Relaxed surfaces of Bi12SnO20 (I23)

Miller indices refer to the conventional cell with roughly a = 10.3 Å. A slab's termination, or an adsorbate's site, needn't be the most stable one. Unless it was free, the lattice is the bulk crystal's, which may come from another functional.

A (301) slab (36 Bi, 60 O and 3 Sn atoms), relaxed in r2SCAN with the first 39 atoms held:
99
Lattice="10.2601 0 0 5.1301 16.2227 0 0 0 24.0978" pbc="T T F"
O 3.995 3.962 10.24
Bi 8.411 13.403 10.28
Bi 12.109 13.7 10.379
Bi 1.849 2.523 10.475
Bi 8.411 2.82 10.574
O 3.995 12.261 10.614
O 10.383 1.145 10.759
O 13.453 15.428 10.824
Bi 6.943 9.915 10.863
O 11.634 10.539 11.107
Bi 3.317 9.816 11.16
Bi 4.973 0.487 11.344
O 7.067 4.47 11.255
O 8.886 10.462 11.339
O 6.265 14.413 11.331
O 10.137 3.751 11.628
Bi 10.417 5.807 11.607
O 7.649 7.561 11.691
O 2.611 7.793 11.769
Sn 5.13 12.978 12.049
O 7.742 1.94 12.329
O 2.519 2.173 12.407
Bi 5.287 3.927 12.491
O 5.007 5.982 12.47
O 1.937 5.264 12.843
Bi 10.103 9.246 12.754
O 6.265 11.543 12.767
O 8.886 15.494 12.758
Bi 13.577 16.141 12.938
O 11.634 15.417 12.991
Bi 6.943 16.041 13.235
O 5.253 8.589 13.339
O 13.453 10.528 13.274
Bi 3.281 6.914 13.524
O 14.256 13.696 13.484
Bi 6.979 7.211 13.623
Bi 12.109 12.256 13.719
Bi 8.411 12.554 13.818
O 9.125 5.771 13.858
Bi 12.899 8.571 7.27
Bi 6.258 8.993 7.338
O 5.771 10.999 7.321
O 3.875 2.262 7.491
O 2.783 6.352 7.738
Bi 3.065 0.293 7.934
O 10.9 7.925 7.939
Bi 10.858 5.868 8.019
O 1.195 0.992 8.136
Bi 11.869 16.186 8.095
O 8.549 0.845 8.384
O 5.663 5.056 8.377
O 4.548 8.382 8.376
Bi 5.568 12.681 8.525
O 7.435 14.047 8.537
O 12.714 14.262 8.475
Sn 5.04 3.24 8.684
O 12.54 10.065 8.686
O 7.485 8.899 8.986
Bi 10.464 10.364 9.317
O 10.202 12.458 9.33
Bi 15.187 15.904 9.329
O 6.15 1.799 9.467
O 9.132 5.722 9.551
Bi 3.705 6.126 9.665
O 6.983 11.823 9.839
O 11.814 5.537 9.902
O 10.568 15.267 9.898
Bi 7.159 6.263 9.965
O 3.212 0.731 10.052
O 8.343 9.003 14.046
Bi 2.029 3.471 14.133
O 6.684 4.196 14.196
O 10.568 10.689 14.199
O 6.983 14.134 14.259
Bi 8.835 3.607 14.433
O 4.002 4.012 14.547
O 11.28 7.935 14.631
Bi 4.927 10.053 14.769
O 10.202 13.498 14.768
Bi 10.464 15.593 14.781
O 2.355 0.834 15.112
Sn 10.17 6.493 15.413
O 12.54 15.892 15.412
O 12.714 11.694 15.623
O 7.435 11.909 15.56
Bi 5.568 13.275 15.573
O 9.678 1.351 15.721
O 10.793 4.678 15.721
O 3.419 8.889 15.714
O 6.325 8.742 15.962
Bi 11.869 9.77 16.003
Bi 5.727 3.866 16.079
O 5.77 1.808 16.159
Bi 8.195 9.441 16.164
O 7.913 3.381 16.36
O 9.005 7.472 16.606
Bi 1.128 0.74 16.76
Bi 7.769 1.162 16.828
O 5.771 14.957 16.776

A (301) slab (36 Bi, 60 O and 3 Sn atoms), relaxed in r2SCAN with the first 63 atoms held:
99
Lattice="10.2601 0 0 5.1301 16.2227 0 0 0 24.0978" pbc="T T F"
Bi 12.899 8.571 6.02
Bi 6.258 8.993 6.088
O 5.771 10.999 6.071
O 3.875 2.262 6.241
O 2.783 6.352 6.488
Bi 3.065 0.293 6.684
O 10.9 7.925 6.689
Bi 10.858 5.868 6.769
Bi 11.869 16.186 6.845
O 1.195 0.992 6.886
O 8.549 0.845 7.134
O 5.663 5.056 7.127
O 4.548 8.382 7.126
O 12.714 14.262 7.225
Bi 5.568 12.681 7.275
O 7.435 14.047 7.287
Sn 5.04 3.24 7.434
O 12.54 10.065 7.436
O 7.485 8.899 7.736
Bi 10.464 10.364 8.067
O 10.202 12.458 8.08
Bi 15.187 15.904 8.079
O 6.15 1.799 8.217
O 9.132 5.722 8.301
Bi 3.705 6.126 8.415
O 6.983 11.823 8.589
O 10.568 15.267 8.648
O 11.814 5.537 8.652
Bi 7.159 6.263 8.715
O 3.212 0.731 8.802
O 3.995 3.962 8.99
Bi 8.411 13.403 9.03
Bi 12.109 13.7 9.129
Bi 1.849 2.523 9.225
Bi 8.411 2.82 9.324
O 3.995 12.261 9.364
O 10.383 1.145 9.509
Bi 6.943 9.915 9.613
O 13.453 15.428 9.574
Bi 3.317 9.816 9.91
O 11.634 10.539 9.857
O 7.067 4.47 10.005
Bi 4.973 0.487 10.094
O 8.886 10.462 10.089
O 6.265 14.413 10.081
O 10.137 3.751 10.378
Bi 10.417 5.807 10.357
O 7.649 7.561 10.441
O 2.611 7.793 10.519
Sn 5.13 12.978 10.799
O 7.742 1.94 11.079
O 2.519 2.173 11.157
Bi 5.287 3.927 11.241
O 5.007 5.982 11.22
Bi 10.103 9.246 11.504
O 6.265 11.543 11.517
O 8.886 15.494 11.508
O 1.937 5.264 11.593
O 11.634 15.417 11.741
Bi 13.577 16.141 11.688
O 13.453 10.528 12.024
Bi 6.943 16.041 11.985
O 5.253 8.589 12.089
Bi 3.312 6.972 12.296
Bi 6.91 7.211 12.405
O 14.471 13.645 12.456
O 9.025 5.807 12.597
Bi 12.215 12.273 12.641
Bi 8.403 12.459 12.71
O 8.358 9.019 12.828
Bi 2.011 3.479 12.855
O 6.64 4.21 12.965
O 10.674 10.657 12.984
O 7.068 14.138 13.114
Bi 8.816 3.618 13.212
O 3.981 3.999 13.289
O 11.285 7.88 13.375
Bi 4.926 10.066 13.526
Bi 10.449 15.56 13.533
O 10.234 13.458 13.575
O 2.323 0.883 13.84
Sn 10.105 6.485 14.139
O 12.529 15.854 14.157
O 9.615 1.406 14.389
O 3.422 8.831 14.398
O 7.422 11.817 14.406
Bi 5.544 13.331 14.366
O 10.663 4.645 14.452
O 12.791 11.611 14.503
O 6.309 8.71 14.692
Bi 5.683 3.838 14.831
Bi 11.867 9.68 14.766
O 5.752 1.772 14.875
Bi 8.171 9.428 14.954
O 7.865 3.381 15.127
O 9.012 7.465 15.39
Bi 1.064 0.841 15.465
O 5.645 15.086 15.49
Bi 7.741 1.15 15.555

A (301) slab with OH added as an adsorbate (36 Bi, 1 H, 61 O and 3 Sn atoms, net moment 1 μB), relaxed in r2SCAN with the first 63 atoms held:
101
Lattice="10.2601 0 0 5.1301 16.2227 0 0 0 24.0978" pbc="T T F"
Bi 12.899 8.571 6.02
Bi 6.258 8.993 6.088
O 5.771 10.999 6.071
O 3.875 2.262 6.241
O 2.783 6.352 6.488
Bi 3.065 0.293 6.684
O 10.9 7.925 6.689
Bi 10.858 5.868 6.769
Bi 11.869 16.186 6.845
O 1.195 0.992 6.886
O 8.549 0.845 7.134
O 5.663 5.056 7.127
O 4.548 8.382 7.126
O 12.714 14.262 7.225
Bi 5.568 12.681 7.275
O 7.435 14.047 7.287
Sn 5.04 3.24 7.434
O 12.54 10.065 7.436
O 7.485 8.899 7.736
Bi 10.464 10.364 8.067
O 10.202 12.458 8.08
Bi 15.187 15.904 8.079
O 6.15 1.799 8.217
O 9.132 5.722 8.301
Bi 3.705 6.126 8.415
O 6.983 11.823 8.589
O 10.568 15.267 8.648
O 11.814 5.537 8.652
Bi 7.159 6.263 8.715
O 3.212 0.731 8.802
O 3.995 3.962 8.99
Bi 8.411 13.403 9.03
Bi 12.109 13.7 9.129
Bi 1.849 2.523 9.225
Bi 8.411 2.82 9.324
O 3.995 12.261 9.364
O 10.383 1.145 9.509
Bi 6.943 9.915 9.613
O 13.453 15.428 9.574
Bi 3.317 9.816 9.91
O 11.634 10.539 9.857
O 7.067 4.47 10.005
Bi 4.973 0.487 10.094
O 8.886 10.462 10.089
O 6.265 14.413 10.081
O 10.137 3.751 10.378
Bi 10.417 5.807 10.357
O 7.649 7.561 10.441
O 2.611 7.793 10.519
Sn 5.13 12.978 10.799
O 7.742 1.94 11.079
O 2.519 2.173 11.157
Bi 5.287 3.927 11.241
O 5.007 5.982 11.22
Bi 10.103 9.246 11.504
O 6.265 11.543 11.517
O 8.886 15.494 11.508
O 1.937 5.264 11.593
O 11.634 15.417 11.741
Bi 13.577 16.141 11.688
O 13.453 10.528 12.024
Bi 6.943 16.041 11.985
O 5.253 8.589 12.089
Bi 3.381 6.933 12.255
Bi 7.088 7.19 12.457
O 14.578 13.686 12.491
O 9.135 5.966 12.61
Bi 8.536 12.548 12.578
O 8.231 9.142 12.694
O 10.37 10.929 12.733
Bi 1.989 3.472 12.83
Bi 12.098 12.242 12.802
O 6.615 4.333 12.976
O 7.153 14.232 13.199
Bi 8.854 3.736 13.279
O 3.952 3.997 13.265
Bi 4.857 10.078 13.41
Bi 10.466 15.621 13.538
O 11.035 8.236 13.584
O 10.281 13.501 13.641
O 2.27 0.963 13.824
O 7.596 11.803 14.246
O 12.519 15.885 14.169
Bi 5.621 13.365 14.326
O 9.574 1.496 14.384
Sn 10.067 6.599 14.384
O 3.57 8.696 14.397
O 10.475 4.661 14.504
O 12.715 11.366 14.555
O 5.743 1.813 14.81
Bi 5.658 3.891 14.816
Bi 8.284 9.616 14.791
O 8.367 7.414 14.941
O 6.245 9.299 14.882
Bi 12.067 9.356 15.146
O 7.814 3.443 15.156
Bi 1.01 0.871 15.448
O 5.524 15.135 15.427
Bi 7.711 1.216 15.548
O 11.316 7.051 15.962
H 11.574 6.278 16.471

A (301) slab with OH added as an adsorbate (36 Bi, 1 H, 61 O and 3 Sn atoms, net moment 1 μB), relaxed in r2SCAN with the first 63 atoms held:
101
Lattice="10.2601 0 0 5.1301 16.2227 0 0 0 24.0978" pbc="T T F"
Bi 12.899 8.571 6.02
Bi 6.258 8.993 6.088
O 5.771 10.999 6.071
O 3.875 2.262 6.241
O 2.783 6.352 6.488
Bi 3.065 0.293 6.684
O 10.9 7.925 6.689
Bi 10.858 5.868 6.769
Bi 11.869 16.186 6.845
O 1.195 0.992 6.886
O 8.549 0.845 7.134
O 5.663 5.056 7.127
O 4.548 8.382 7.126
O 12.714 14.262 7.225
Bi 5.568 12.681 7.275
O 7.435 14.047 7.287
Sn 5.04 3.24 7.434
O 12.54 10.065 7.436
O 7.485 8.899 7.736
Bi 10.464 10.364 8.067
O 10.202 12.458 8.08
Bi 15.187 15.904 8.079
O 6.15 1.799 8.217
O 9.132 5.722 8.301
Bi 3.705 6.126 8.415
O 6.983 11.823 8.589
O 10.568 15.267 8.648
O 11.814 5.537 8.652
Bi 7.159 6.263 8.715
O 3.212 0.731 8.802
O 3.995 3.962 8.99
Bi 8.411 13.403 9.03
Bi 12.109 13.7 9.129
Bi 1.849 2.523 9.225
Bi 8.411 2.82 9.324
O 3.995 12.261 9.364
O 10.383 1.145 9.509
Bi 6.943 9.915 9.613
O 13.453 15.428 9.574
Bi 3.317 9.816 9.91
O 11.634 10.539 9.857
O 7.067 4.47 10.005
Bi 4.973 0.487 10.094
O 8.886 10.462 10.089
O 6.265 14.413 10.081
O 10.137 3.751 10.378
Bi 10.417 5.807 10.357
O 7.649 7.561 10.441
O 2.611 7.793 10.519
Sn 5.13 12.978 10.799
O 7.742 1.94 11.079
O 2.519 2.173 11.157
Bi 5.287 3.927 11.241
O 5.007 5.982 11.22
Bi 10.103 9.246 11.504
O 6.265 11.543 11.517
O 8.886 15.494 11.508
O 1.937 5.264 11.593
O 11.634 15.417 11.741
Bi 13.577 16.141 11.688
O 13.453 10.528 12.024
Bi 6.943 16.041 11.985
O 5.253 8.589 12.089
Bi 3.296 6.967 12.309
Bi 6.941 7.185 12.4
O 14.383 13.598 12.418
O 9.131 5.727 12.603
Bi 12.244 12.279 12.614
Bi 8.392 12.438 12.71
O 8.33 9.013 12.807
Bi 1.966 3.594 12.962
O 6.618 4.084 12.985
O 10.642 10.681 12.977
O 6.976 14.081 13.014
Bi 8.569 3.203 13.123
O 3.988 3.954 13.299
O 11.272 7.985 13.297
O 7.615 1.191 13.484
Bi 4.941 10.037 13.529
Bi 10.394 15.588 13.529
O 10.069 13.524 13.591
O 2.49 0.667 13.853
Sn 10.236 6.442 14.068
O 3.421 8.843 14.391
O 7.389 11.848 14.438
Bi 5.577 13.274 14.395
O 11.537 5.085 14.524
O 12.766 11.639 14.497
O 6.319 8.65 14.673
Bi 11.847 9.687 14.734
O 12.239 15.101 14.72
O 9.954 1.457 14.757
Bi 5.651 3.774 14.93
Bi 8.205 9.331 14.936
O 7.853 3.341 15.18
O 5.625 1.753 15.29
O 9.08 7.406 15.31
H 12.095 14.313 15.258
Bi 1.383 0.67 15.6
Bi 7.8 1.142 15.563
O 5.796 14.948 15.591

A (301) slab with OH added as an adsorbate (36 Bi, 1 H, 61 O and 3 Sn atoms, net moment 1 μB), relaxed in r2SCAN with the first 63 atoms held:
101
Lattice="10.2601 0 0 5.1301 16.2227 0 0 0 24.0978" pbc="T T F"
Bi 12.899 8.571 6.02
Bi 6.258 8.993 6.088
O 5.771 10.999 6.071
O 3.875 2.262 6.241
O 2.783 6.352 6.488
Bi 3.065 0.293 6.684
O 10.9 7.925 6.689
Bi 10.858 5.868 6.769
Bi 11.869 16.186 6.845
O 1.195 0.992 6.886
O 8.549 0.845 7.134
O 5.663 5.056 7.127
O 4.548 8.382 7.126
O 12.714 14.262 7.225
Bi 5.568 12.681 7.275
O 7.435 14.047 7.287
Sn 5.04 3.24 7.434
O 12.54 10.065 7.436
O 7.485 8.899 7.736
Bi 10.464 10.364 8.067
O 10.202 12.458 8.08
Bi 15.187 15.904 8.079
O 6.15 1.799 8.217
O 9.132 5.722 8.301
Bi 3.705 6.126 8.415
O 6.983 11.823 8.589
O 10.568 15.267 8.648
O 11.814 5.537 8.652
Bi 7.159 6.263 8.715
O 3.212 0.731 8.802
O 3.995 3.962 8.99
Bi 8.411 13.403 9.03
Bi 12.109 13.7 9.129
Bi 1.849 2.523 9.225
Bi 8.411 2.82 9.324
O 3.995 12.261 9.364
O 10.383 1.145 9.509
Bi 6.943 9.915 9.613
O 13.453 15.428 9.574
Bi 3.317 9.816 9.91
O 11.634 10.539 9.857
O 7.067 4.47 10.005
Bi 4.973 0.487 10.094
O 8.886 10.462 10.089
O 6.265 14.413 10.081
O 10.137 3.751 10.378
Bi 10.417 5.807 10.357
O 7.649 7.561 10.441
O 2.611 7.793 10.519
Sn 5.13 12.978 10.799
O 7.742 1.94 11.079
O 2.519 2.173 11.157
Bi 5.287 3.927 11.241
O 5.007 5.982 11.22
Bi 10.103 9.246 11.504
O 6.265 11.543 11.517
O 8.886 15.494 11.508
O 1.937 5.264 11.593
O 11.634 15.417 11.741
Bi 13.577 16.141 11.688
O 13.453 10.528 12.024
Bi 6.943 16.041 11.985
O 5.253 8.589 12.089
Bi 3.277 6.971 12.316
O 14.3 13.669 12.326
Bi 6.897 7.211 12.398
Bi 12.263 12.301 12.6
O 9.181 5.563 12.682
Bi 8.393 12.42 12.729
O 8.328 9.008 12.81
Bi 2.012 3.603 12.985
O 6.672 4.075 12.962
O 10.642 10.674 12.974
O 6.966 14.07 12.999
Bi 8.641 3.278 13.053
O 4.045 3.972 13.311
O 11.245 7.958 13.295
O 7.645 1.12 13.478
Bi 4.935 10.053 13.534
Bi 10.397 15.574 13.536
O 10.073 13.508 13.578
O 2.571 0.617 13.856
Sn 10.274 6.4 14.106
O 3.404 8.853 14.375
O 12.77 11.652 14.49
O 7.398 11.895 14.504
Bi 5.704 13.298 14.511
O 11.619 5.095 14.561
O 10.009 1.134 14.745
O 6.315 8.614 14.658
Bi 11.839 9.71 14.72
O 12.251 15.086 14.757
Bi 5.735 3.757 14.89
Bi 8.204 9.26 14.948
O 5.71 1.715 15.107
O 7.963 3.293 15.133
O 9.044 7.328 15.301
H 12.117 14.285 15.281
Bi 7.928 1.09 15.546
Bi 1.531 0.615 15.634
O 6.25 14.815 15.801

A (301) slab (36 Bi, 60 O and 3 Sn atoms), relaxed in r2SCAN with the first 63 atoms held:
99
Lattice="10.2601 0 0 5.1301 16.2227 0 0 0 24.0978" pbc="T T F"
Bi 12.899 8.571 6.02
Bi 6.258 8.993 6.088
O 5.771 10.999 6.071
O 3.875 2.262 6.241
O 2.783 6.352 6.488
Bi 3.065 0.293 6.684
O 10.9 7.925 6.689
Bi 10.858 5.868 6.769
Bi 11.869 16.186 6.845
O 1.195 0.992 6.886
O 8.549 0.845 7.134
O 5.663 5.056 7.127
O 4.548 8.382 7.126
O 12.714 14.262 7.225
Bi 5.568 12.681 7.275
O 7.435 14.047 7.287
Sn 5.04 3.24 7.434
O 12.54 10.065 7.436
O 7.485 8.899 7.736
Bi 10.464 10.364 8.067
O 10.202 12.458 8.08
Bi 15.187 15.904 8.079
O 6.15 1.799 8.217
O 9.132 5.722 8.301
Bi 3.705 6.126 8.415
O 6.983 11.823 8.589
O 10.568 15.267 8.648
O 11.814 5.537 8.652
Bi 7.159 6.263 8.715
O 3.212 0.731 8.802
O 3.995 3.962 8.99
Bi 8.411 13.403 9.03
Bi 12.109 13.7 9.129
Bi 1.849 2.523 9.225
Bi 8.411 2.82 9.324
O 3.995 12.261 9.364
O 10.383 1.145 9.509
Bi 6.943 9.915 9.613
O 13.453 15.428 9.574
Bi 3.317 9.816 9.91
O 11.634 10.539 9.857
O 7.067 4.47 10.005
Bi 4.973 0.487 10.094
O 8.886 10.462 10.089
O 6.265 14.413 10.081
O 10.137 3.751 10.378
Bi 10.417 5.807 10.357
O 7.649 7.561 10.441
O 2.611 7.793 10.519
Sn 5.13 12.978 10.799
O 7.742 1.94 11.079
O 2.519 2.173 11.157
Bi 5.287 3.927 11.241
O 5.007 5.982 11.22
Bi 10.103 9.246 11.504
O 6.265 11.543 11.517
O 8.886 15.494 11.508
O 1.937 5.264 11.593
O 11.634 15.417 11.741
Bi 13.577 16.141 11.688
O 13.453 10.528 12.024
Bi 6.943 16.041 11.985
O 5.253 8.589 12.089
Bi 3.35 6.955 12.27
Bi 6.947 7.218 12.418
O 14.566 13.712 12.477
O 9.053 5.888 12.636
Bi 8.483 12.52 12.621
Bi 2.006 3.474 12.85
O 8.384 8.956 12.813
O 10.375 10.859 12.784
Bi 12.124 12.13 12.788
O 6.639 4.241 12.964
O 7.141 14.223 13.202
Bi 8.831 3.658 13.251
O 3.974 4.003 13.279
Bi 4.987 10.064 13.532
Bi 10.452 15.582 13.531
O 11.327 7.99 13.557
O 10.235 13.489 13.63
O 2.285 0.952 13.828
Sn 10.097 6.533 14.21
O 12.518 15.886 14.175
O 7.502 11.767 14.276
Bi 5.585 13.383 14.324
O 9.583 1.49 14.38
O 10.659 4.686 14.482
O 3.654 8.683 14.532
O 12.572 11.291 14.63
O 6.418 8.835 14.704
Bi 5.675 3.886 14.827
O 5.748 1.821 14.886
Bi 8.29 9.555 14.894
O 7.852 3.444 15.146
Bi 12.113 9.318 15.143
O 5.538 15.15 15.446
Bi 1.026 0.881 15.452
O 9.069 7.546 15.475
Bi 7.722 1.192 15.561

A (301) slab (36 Bi, 60 O and 3 Sn atoms), relaxed in HSE06+D4 with the first 63 atoms held:
99
Lattice="10.2601 0 0 5.1301 16.2227 0 0 0 24.0978" pbc="T T F"
Bi 12.899 8.571 6.02
Bi 6.258 8.993 6.088
O 5.771 10.999 6.071
O 3.875 2.262 6.241
O 2.783 6.352 6.488
Bi 3.065 0.293 6.684
O 10.9 7.925 6.689
Bi 10.858 5.868 6.769
Bi 11.869 16.186 6.845
O 1.195 0.992 6.886
O 8.549 0.845 7.134
O 5.663 5.056 7.127
O 4.548 8.382 7.126
O 12.714 14.262 7.225
Bi 5.568 12.681 7.275
O 7.435 14.047 7.287
Sn 5.04 3.24 7.434
O 12.54 10.065 7.436
O 7.485 8.899 7.736
Bi 10.464 10.364 8.067
O 10.202 12.458 8.08
Bi 15.187 15.904 8.079
O 6.15 1.799 8.217
O 9.132 5.722 8.301
Bi 3.705 6.126 8.415
O 6.983 11.823 8.589
O 10.568 15.267 8.648
O 11.814 5.537 8.652
Bi 7.159 6.263 8.715
O 3.212 0.731 8.802
O 3.995 3.962 8.99
Bi 8.411 13.403 9.03
Bi 12.109 13.7 9.129
Bi 1.849 2.523 9.225
Bi 8.411 2.82 9.324
O 3.995 12.261 9.364
O 10.383 1.145 9.509
Bi 6.943 9.915 9.613
O 13.453 15.428 9.574
Bi 3.317 9.816 9.91
O 11.634 10.539 9.857
O 7.067 4.47 10.005
Bi 4.973 0.487 10.094
O 8.886 10.462 10.089
O 6.265 14.413 10.081
O 10.137 3.751 10.378
Bi 10.417 5.807 10.357
O 7.649 7.561 10.441
O 2.611 7.793 10.519
Sn 5.13 12.978 10.799
O 7.742 1.94 11.079
O 2.519 2.173 11.157
Bi 5.287 3.927 11.241
O 5.007 5.982 11.22
Bi 10.103 9.246 11.504
O 6.265 11.543 11.517
O 8.886 15.494 11.508
O 1.937 5.264 11.593
O 11.634 15.417 11.741
Bi 13.577 16.141 11.688
O 13.453 10.528 12.024
Bi 6.943 16.041 11.985
O 5.253 8.589 12.089
Bi 3.317 6.965 12.268
Bi 6.907 7.223 12.38
O 14.475 13.642 12.441
O 9.018 5.822 12.555
Bi 12.205 12.25 12.609
Bi 8.384 12.46 12.653
Bi 2.023 3.487 12.821
O 8.368 9.013 12.803
O 6.644 4.228 12.923
O 10.688 10.646 12.951
O 7.051 14.121 13.063
Bi 8.824 3.645 13.162
O 3.983 3.994 13.251
O 11.28 7.88 13.344
Bi 4.921 10.056 13.509
O 10.224 13.439 13.504
Bi 10.451 15.522 13.505
O 2.305 0.857 13.827
Sn 10.093 6.499 14.089
O 12.515 15.82 14.143
O 9.586 1.397 14.296
O 7.439 11.805 14.34
Bi 5.536 13.315 14.303
O 10.638 4.663 14.391
O 3.417 8.842 14.372
O 12.761 11.61 14.47
O 6.319 8.738 14.661
Bi 11.868 9.682 14.722
O 5.786 1.786 14.767
Bi 5.707 3.84 14.77
Bi 8.176 9.438 14.906
O 7.869 3.395 15.058
O 9.011 7.479 15.333
Bi 1.005 0.822 15.397
O 5.599 15.079 15.393
Bi 7.732 1.155 15.469

A (301) slab with OH added as an adsorbate (36 Bi, 1 H, 61 O and 3 Sn atoms, net moment 1 μB), relaxed in HSE06+D4 with the first 63 atoms held:
101
Lattice="10.2601 0 0 5.1301 16.2227 0 0 0 24.0978" pbc="T T F"
Bi 12.899 8.571 6.02
Bi 6.258 8.993 6.088
O 5.771 10.999 6.071
O 3.875 2.262 6.241
O 2.783 6.352 6.488
Bi 3.065 0.293 6.684
O 10.9 7.925 6.689
Bi 10.858 5.868 6.769
Bi 11.869 16.186 6.845
O 1.195 0.992 6.886
O 8.549 0.845 7.134
O 5.663 5.056 7.127
O 4.548 8.382 7.126
O 12.714 14.262 7.225
Bi 5.568 12.681 7.275
O 7.435 14.047 7.287
Sn 5.04 3.24 7.434
O 12.54 10.065 7.436
O 7.485 8.899 7.736
Bi 10.464 10.364 8.067
O 10.202 12.458 8.08
Bi 15.187 15.904 8.079
O 6.15 1.799 8.217
O 9.132 5.722 8.301
Bi 3.705 6.126 8.415
O 6.983 11.823 8.589
O 10.568 15.267 8.648
O 11.814 5.537 8.652
Bi 7.159 6.263 8.715
O 3.212 0.731 8.802
O 3.995 3.962 8.99
Bi 8.411 13.403 9.03
Bi 12.109 13.7 9.129
Bi 1.849 2.523 9.225
Bi 8.411 2.82 9.324
O 3.995 12.261 9.364
O 10.383 1.145 9.509
Bi 6.943 9.915 9.613
O 13.453 15.428 9.574
Bi 3.317 9.816 9.91
O 11.634 10.539 9.857
O 7.067 4.47 10.005
Bi 4.973 0.487 10.094
O 8.886 10.462 10.089
O 6.265 14.413 10.081
O 10.137 3.751 10.378
Bi 10.417 5.807 10.357
O 7.649 7.561 10.441
O 2.611 7.793 10.519
Sn 5.13 12.978 10.799
O 7.742 1.94 11.079
O 2.519 2.173 11.157
Bi 5.287 3.927 11.241
O 5.007 5.982 11.22
Bi 10.103 9.246 11.504
O 6.265 11.543 11.517
O 8.886 15.494 11.508
O 1.937 5.264 11.593
O 11.634 15.417 11.741
Bi 13.577 16.141 11.688
O 13.453 10.528 12.024
Bi 6.943 16.041 11.985
O 5.253 8.589 12.089
Bi 3.388 6.928 12.229
Bi 7.089 7.197 12.432
Bi 8.51 12.542 12.518
O 14.573 13.689 12.471
O 9.115 5.978 12.568
O 8.232 9.134 12.665
O 10.349 10.934 12.684
Bi 2.003 3.482 12.798
Bi 12.053 12.228 12.78
O 6.616 4.344 12.931
O 7.129 14.207 13.145
Bi 8.858 3.758 13.214
O 3.957 3.994 13.23
Bi 4.834 10.067 13.379
Bi 10.467 15.595 13.51
O 11.014 8.245 13.555
O 10.267 13.49 13.566
O 2.257 0.928 13.813
O 12.507 15.867 14.145
O 7.623 11.786 14.183
O 9.555 1.483 14.291
Sn 10.042 6.609 14.34
Bi 5.601 13.36 14.264
O 10.454 4.68 14.43
O 3.549 8.713 14.363
O 12.616 11.352 14.531
O 5.773 1.829 14.715
Bi 8.272 9.638 14.734
Bi 5.683 3.891 14.758
O 8.356 7.432 14.887
O 6.23 9.344 14.851
O 7.823 3.449 15.076
Bi 12.049 9.346 15.11
O 5.489 15.127 15.336
Bi 0.958 0.855 15.382
Bi 7.711 1.227 15.463
O 11.297 7.022 15.91
H 11.574 6.23 16.374
